Relaxed structures: Pnma NiSi(001) on Pm-3m Ni3Si(110)

3 cells of NiSi(001) on 3 of Ni3Si(110), with [1-10] along [1-11]; the film is strained by +3.9% and −4.3% in the plane and −0.6% along its normal. The learned potential PET-MAD placed the film on the substrate, for up to three pairs of terminations. DFT then relaxed up to 6 Å on each side of the interface, with the rest of the substrate held and the rest of the film rigid, and the same atoms of each slab alone.

The interface (75 Ni and 45 Si atoms), relaxed in r2SCAN+rVV10:
120
Lattice="3.4579 4.8902 0 -6.9158 4.8902 0 0 0 38.4" pbc="T T F"
Ni -0.001 0.004 6.945
Ni -3.458 4.894 6.945
Ni -0.001 4.894 6.945
Si -3.457 2.448 7.043
Si 0.001 2.448 7.043
Si -3.457 7.338 7.043
Ni -1.729 1.234 8.053
Ni -1.73 3.662 8.053
Ni 1.728 3.662 8.053
Ni -5.187 6.124 8.053
Ni -1.729 6.124 8.053
Ni -1.73 8.552 8.053
Si 0.002 0.002 9.309
Si -3.456 4.892 9.309
Si 0.002 4.892 9.309
Ni -3.458 2.447 9.36
Ni 0 2.447 9.36
Ni -3.458 7.337 9.36
Ni -5.187 3.673 10.534
Ni -1.729 3.673 10.534
Ni 1.729 3.673 10.534
Ni -5.187 6.108 10.533
Ni -1.729 6.108 10.533
Ni 1.728 6.108 10.533
Ni 0 0 11.754
Si -3.458 2.445 11.754
Si 0 2.445 11.754
Ni -3.458 4.89 11.754
Ni 0 4.89 11.754
Si -3.458 7.335 11.754
Ni 1.741 3.624 12.934
Ni 1.713 6.121 12.92
Ni -1.77 8.539 12.947
Ni -1.704 3.683 12.994
Ni -1.722 6.107 13
Ni -5.157 6.046 13.098
Ni -3.467 2.535 14.144
Ni 0.024 2.391 14.179
Si -3.407 4.928 14.248
Si 0.004 4.887 14.172
Si 3.395 4.9 14.173
Ni -3.449 7.306 14.264
Ni 1.7 3.649 15.315
Ni 1.675 6.122 15.28
Ni -5.222 3.848 15.351
Ni -1.69 3.683 15.494
Ni -1.653 6.147 15.48
Ni -5.003 6.174 15.877
Si -3.585 2.757 16.418
Si -0.031 2.431 16.527
Ni 0.138 4.886 16.64
Ni 3.253 4.857 16.604
Si -3.147 7.42 16.728
Ni -3.012 4.993 17.171
Ni -1.921 1.841 17.556
Ni 1.737 3.104 17.7
Ni -5.148 4.006 17.848
Ni -1.161 6.424 18.008
Ni 0.391 1.099 18.548
Ni -0.885 3.921 18.505
Si -4.31 6.209 18.726
Si 1.276 4.924 18.867
Si -3.272 3.179 18.986
Ni -3.63 8.557 19.54
Ni -2.536 5.256 19.713
Ni -1.437 1.992 19.864
Ni 0.932 2.924 20.196
Ni -4.828 4.471 20.273
Ni -0.229 6.043 20.31
Si -2.207 7.233 20.739
Si 0.114 0.706 20.836
Si -1.065 3.94 20.891
Si -4.444 8.257 21.737
Si -3.313 5.011 21.844
Si -2.181 1.715 21.928
Ni 0.466 4.473 22.427
Ni -5.305 6.131 22.41
Ni -0.723 7.756 22.398
Ni -3.022 6.961 23.045
Ni -1.858 3.69 23.1
Ni 2.777 5.264 23.071
Si 0.164 2.54 23.619
Si -5.592 4.184 23.619
Si -1.001 5.824 23.603
Si -3.383 3.132 24.623
Si 1.227 4.762 24.623
Si -4.536 6.392 24.623
Ni -1.377 2.006 25.174
Ni -2.53 5.266 25.174
Ni -3.682 8.527 25.174
Ni 0.93 2.82 25.832
Ni -4.834 4.45 25.832
Ni -0.223 6.08 25.832
Si 0.075 0.686 26.383
Si -1.078 3.946 26.383
Si -2.231 7.206 26.383
Si -2.143 1.737 27.381
Si -3.295 4.997 27.381
Si -4.448 8.257 27.381
Ni 0.467 4.492 27.919
Ni -5.296 6.122 27.919
Ni -0.686 7.752 27.919
Ni -1.858 3.671 28.581
Ni 2.753 5.301 28.581
Ni -3.011 6.931 28.581
Si 0.131 2.54 29.051
Si -5.632 4.17 29.051
Si -1.022 5.8 29.051
Si -3.399 3.127 30.189
Si 1.212 4.757 30.189
Si -4.552 6.387 30.189
Ni -1.45 1.982 30.592
Ni -2.602 5.242 30.592
Ni -3.755 8.502 30.592
Ni 0.828 2.787 31.226
Ni -4.936 4.417 31.226
Ni -0.325 6.047 31.226
Si 0.068 0.683 31.517
Si -1.085 3.943 31.517
Si -2.238 7.204 31.517

The strained slab of Pnma NiSi(001) alone (30 Ni and 30 Si atoms), relaxed in r2SCAN+rVV10:
60
Lattice="3.4579 4.8902 0 -6.9158 4.8902 0 0 0 25.6" pbc="T T F"
Si 1.666 4.924 6.5
Si -3.553 3.002 6.963
Ni -1.475 2.149 7.168
Si -4.579 6.433 7.246
Ni -2.632 5.111 7.265
Ni -3.65 8.453 7.271
Ni 0.836 3.143 7.67
Ni -0.122 5.768 7.661
Ni -4.916 4.402 7.962
Si 0.074 0.809 8.164
Si -2.1 7.068 8.244
Si -1.15 3.934 8.441
Si -2.195 1.696 9.307
Si -4.498 8.293 9.35
Si -3.314 4.994 9.461
Ni 0.46 4.493 9.936
Ni -5.313 6.148 9.854
Ni -0.7 7.745 9.91
Ni 2.761 5.336 10.537
Ni -1.833 3.647 10.598
Ni -3.009 6.971 10.554
Si 0.189 2.549 11.118
Si -5.597 4.211 11.096
Si -0.989 5.824 11.116
Si -3.373 3.142 12.116
Si 1.238 4.772 12.116
Si -4.526 6.402 12.116
Ni -1.367 2.016 12.668
Ni -2.52 5.276 12.668
Ni -3.672 8.536 12.668
Ni 0.94 2.829 13.325
Ni -4.823 4.46 13.325
Ni -0.213 6.09 13.325
Si 0.085 0.696 13.876
Si -1.068 3.956 13.876
Si -2.22 7.216 13.876
Si -2.133 1.747 14.875
Si -3.285 5.007 14.875
Si -4.438 8.267 14.875
Ni 0.477 4.502 15.413
Ni -5.286 6.132 15.413
Ni -0.675 7.762 15.413
Ni -1.848 3.681 16.074
Ni 2.763 5.311 16.074
Ni -3 6.941 16.074
Si 0.141 2.55 16.544
Si -5.622 4.18 16.544
Si -1.012 5.81 16.544
Si -3.389 3.136 17.683
Si 1.222 4.767 17.683
Si -4.541 6.397 17.683
Ni -1.439 1.992 18.085
Ni -2.592 5.252 18.085
Ni -3.745 8.512 18.085
Ni 0.838 2.796 18.719
Ni -4.925 4.427 18.719
Ni -0.315 6.057 18.719
Si 0.078 0.693 19.01
Si -1.075 3.953 19.01
Si -2.227 7.214 19.01

The interface (75 Ni and 45 Si atoms), relaxed in r2SCAN+rVV10:
120
Lattice="3.4579 4.8902 0 -6.9158 4.8902 0 0 0 38.4" pbc="T T F"
Ni -5.186 4.085 6.769
Ni -1.728 4.085 6.769
Ni 1.73 4.085 6.769
Ni -3.457 2.481 7.748
Ni 0.001 2.481 7.748
Ni -3.457 7.371 7.748
Si 0.001 0.057 7.851
Si -3.457 4.947 7.851
Si 0.001 4.947 7.851
Ni -5.187 6.068 8.877
Ni -1.729 6.068 8.877
Ni 1.728 6.068 8.877
Ni -1.729 3.602 9.044
Ni 1.729 3.602 9.044
Ni -1.729 8.492 9.044
Ni -0.001 0.012 10.21
Si 0.002 2.437 10.187
Ni -3.459 4.903 10.21
Ni -0.001 4.903 10.21
Si -3.455 7.327 10.187
Si 0.002 7.327 10.187
Ni -1.729 1.244 11.389
Ni -5.187 3.684 11.438
Ni -1.729 3.684 11.438
Ni 1.729 3.684 11.438
Ni -5.187 6.135 11.389
Ni -1.729 6.135 11.389
Si 0 0 12.631
Ni -3.458 2.445 12.631
Ni 0 2.445 12.631
Si -3.458 4.89 12.631
Si 0 4.89 12.631
Ni -3.458 7.335 12.631
Ni -1.712 1.212 13.802
Ni -1.75 3.668 13.85
Ni -5.185 3.672 13.861
Ni 1.744 3.655 13.89
Ni -5.199 6.123 13.867
Ni -1.744 6.127 13.864
Ni -0.002 4.893 15.015
Si -3.453 2.449 15.05
Si 0.016 2.452 15.098
Ni -6.905 4.898 15.092
Ni -3.487 4.93 15.098
Si -3.493 7.341 15.096
Ni -1.739 1.267 16.185
Ni -1.729 3.693 16.255
Ni -1.756 6.119 16.349
Ni -1.753 8.507 16.287
Ni 1.744 3.699 16.401
Ni -5.214 6.119 16.425
Si -0.012 4.878 17.314
Si -3.47 4.849 17.439
Si -3.407 9.674 17.483
Ni -3.367 2.463 17.554
Ni -0.1 2.455 17.606
Ni -3.537 7.303 17.808
Ni 1.749 5.714 18.5
Ni -5.105 3.896 18.721
Ni -1.733 4.005 18.744
Si -1.63 6.481 18.666
Si -5.416 6.473 18.908
Ni 2.186 3.707 19.813
Si 0.11 4.807 19.839
Ni -3.547 5.532 19.84
Ni -2.714 2.183 20.09
Ni -0.102 2.613 20.322
Ni -6.048 4.95 20.573
Ni -1.415 6.195 20.849
Si -2.228 4.066 21.11
Si 2.277 5.69 21.093
Si -3.255 7.541 21.054
Si 1.292 3.448 21.974
Si -4.419 5.251 22.032
Si 0.164 6.845 22.26
Ni 0.438 1.417 22.675
Ni -0.68 4.634 22.697
Ni -1.837 8.004 22.707
Ni 1.613 5.426 23.312
Ni -4.152 7.146 23.324
Ni -2.998 3.931 23.361
Si -0.988 2.72 23.888
Si -2.128 6.038 23.868
Si -3.283 9.275 23.899
Si -4.529 3.333 24.894
Si 0.081 4.963 24.894
Si -5.682 6.594 24.894
Ni -2.523 2.208 25.445
Ni 2.087 3.838 25.445
Ni -3.676 5.468 25.445
Ni -0.217 3.021 26.103
Ni -5.98 4.651 26.103
Ni -1.369 6.281 26.103
Si -1.071 0.887 26.654
Si -2.224 4.148 26.654
Si -3.377 7.408 26.654
Si 1.322 3.568 27.652
Si -4.442 5.199 27.652
Si 0.169 6.829 27.652
Ni 0.473 1.434 28.19
Ni -0.679 4.694 28.19
Ni -1.832 7.954 28.19
Ni -3.004 3.873 28.852
Ni 1.606 5.503 28.852
Ni -4.157 7.133 28.852
Si -1.015 2.741 29.321
Si -2.168 6.002 29.321
Si -3.321 9.262 29.321
Si -4.545 3.328 30.46
Si 0.065 4.958 30.46
Si -5.698 6.588 30.46
Ni -2.596 2.183 30.863
Ni 2.015 3.814 30.863
Ni -3.748 5.444 30.863
Ni -0.319 2.988 31.497
Ni -6.082 4.618 31.497
Ni -1.471 6.248 31.497
Si -1.079 0.885 31.788
Si -2.231 4.145 31.788
Si -3.384 7.405 31.788

The interface (75 Ni and 45 Si atoms), relaxed in r2SCAN+rVV10:
120
Lattice="3.4579 4.8902 0 -6.9158 4.8902 0 0 0 38.4" pbc="T T F"
Ni -5.185 3.703 6.948
Ni -1.727 3.703 6.948
Ni 1.731 3.703 6.948
Ni -5.186 6.084 6.949
Ni -1.728 6.084 6.949
Ni 1.73 6.084 6.949
Si 0.003 0.003 8.006
Si -3.455 4.893 8.006
Si 0.003 4.893 8.006
Ni -3.457 2.448 8.088
Ni 0.001 2.448 8.088
Ni -3.457 7.338 8.088
Ni -1.729 1.224 9.309
Ni -5.186 3.669 9.31
Ni -1.728 3.669 9.31
Ni 1.73 3.669 9.31
Ni -5.187 6.115 9.309
Ni -1.729 6.115 9.309
Ni 0 0.001 10.502
Si -3.455 2.446 10.502
Si 0.002 2.446 10.502
Ni -3.458 4.891 10.502
Ni 0 4.891 10.502
Si -3.455 7.337 10.502
Ni -1.729 1.223 11.722
Ni -5.187 3.668 11.722
Ni -1.729 3.668 11.722
Ni 1.729 3.668 11.722
Ni -5.187 6.113 11.722
Ni -1.729 6.113 11.722
Ni -3.446 2.451 12.928
Si -3.469 4.89 12.899
Si 0.015 4.877 12.921
Si -3.457 9.772 12.917
Ni -0.007 2.457 12.951
Ni -3.464 7.332 12.976
Ni -1.675 6.075 14.094
Ni -1.735 3.642 14.182
Ni 1.721 3.641 14.245
Ni -5.243 6.114 14.166
Ni 1.729 6.074 14.154
Ni -1.715 8.527 14.197
Ni -3.474 4.978 15.282
Si 0.008 7.316 15.319
Si -0.028 2.444 15.401
Ni 0.001 4.823 15.435
Si -3.459 7.382 15.401
Ni -3.433 9.731 15.398
Ni -1.74 6.204 16.464
Ni -1.897 3.647 16.631
Ni 1.75 6.088 16.573
Ni -4.993 3.798 16.728
Ni -5.208 6.242 16.663
Ni 1.768 3.711 16.887
Si -3.331 5.179 17.585
Si -0.318 4.752 17.731
Si -6.792 4.941 17.693
Ni -0.055 7.064 17.817
Ni -0.165 2.437 17.967
Ni -3.065 7.49 18.145
Si 1.456 5.86 18.917
Si -5.124 7.041 19.04
Si -4.478 3.691 19.134
Ni -2.044 3.103 19.56
Ni 2.714 4.21 19.698
Ni -3.266 5.672 19.777
Ni 0.265 4.028 19.918
Ni -0.709 6.607 20.253
Ni -5.538 5.15 20.484
Si -0.361 1.71 20.635
Si -2.782 7.713 20.802
Si -1.695 4.711 21.008
Si -2.683 2.41 21.779
Si 1.767 3.978 21.77
Si -3.947 5.626 21.976
Ni -4.754 3.454 22.426
Ni -0.107 5.207 22.446
Ni 0.992 1.873 22.489
Ni -1.296 1.059 23.025
Ni -2.422 4.305 23.135
Ni -3.629 7.612 23.071
Si -0.416 3.204 23.639
Si -6.198 4.818 23.621
Si -1.598 6.475 23.661
Si -3.971 3.774 24.649
Si 0.639 5.404 24.649
Si -5.124 7.034 24.649
Ni -1.965 2.648 25.2
Ni 2.645 4.278 25.2
Ni -3.118 5.908 25.2
Ni 0.342 3.461 25.858
Ni -5.422 5.091 25.858
Ni -0.811 6.721 25.858
Si -0.513 1.328 26.409
Si -1.666 4.588 26.409
Si -2.819 7.848 26.409
Si -2.731 2.378 27.407
Si 1.88 4.009 27.407
Si -3.884 5.639 27.407
Ni 1.031 1.874 27.945
Ni -4.732 3.504 27.945
Ni -0.121 5.134 27.945
Ni -1.293 1.053 28.607
Ni -2.446 4.313 28.607
Ni -3.599 7.573 28.607
Si -0.457 3.182 29.076
Si -6.221 4.812 29.076
Si -1.61 6.442 29.076
Si -3.987 3.768 30.215
Si 0.624 5.398 30.215
Si -5.14 7.029 30.215
Ni -2.038 2.624 30.618
Ni 2.573 4.254 30.618
Ni -3.19 5.884 30.618
Ni 0.24 3.428 31.252
Ni -5.524 5.059 31.252
Ni -0.913 6.689 31.252
Si -0.521 1.325 31.543
Si -1.673 4.585 31.543
Si -2.826 7.846 31.543
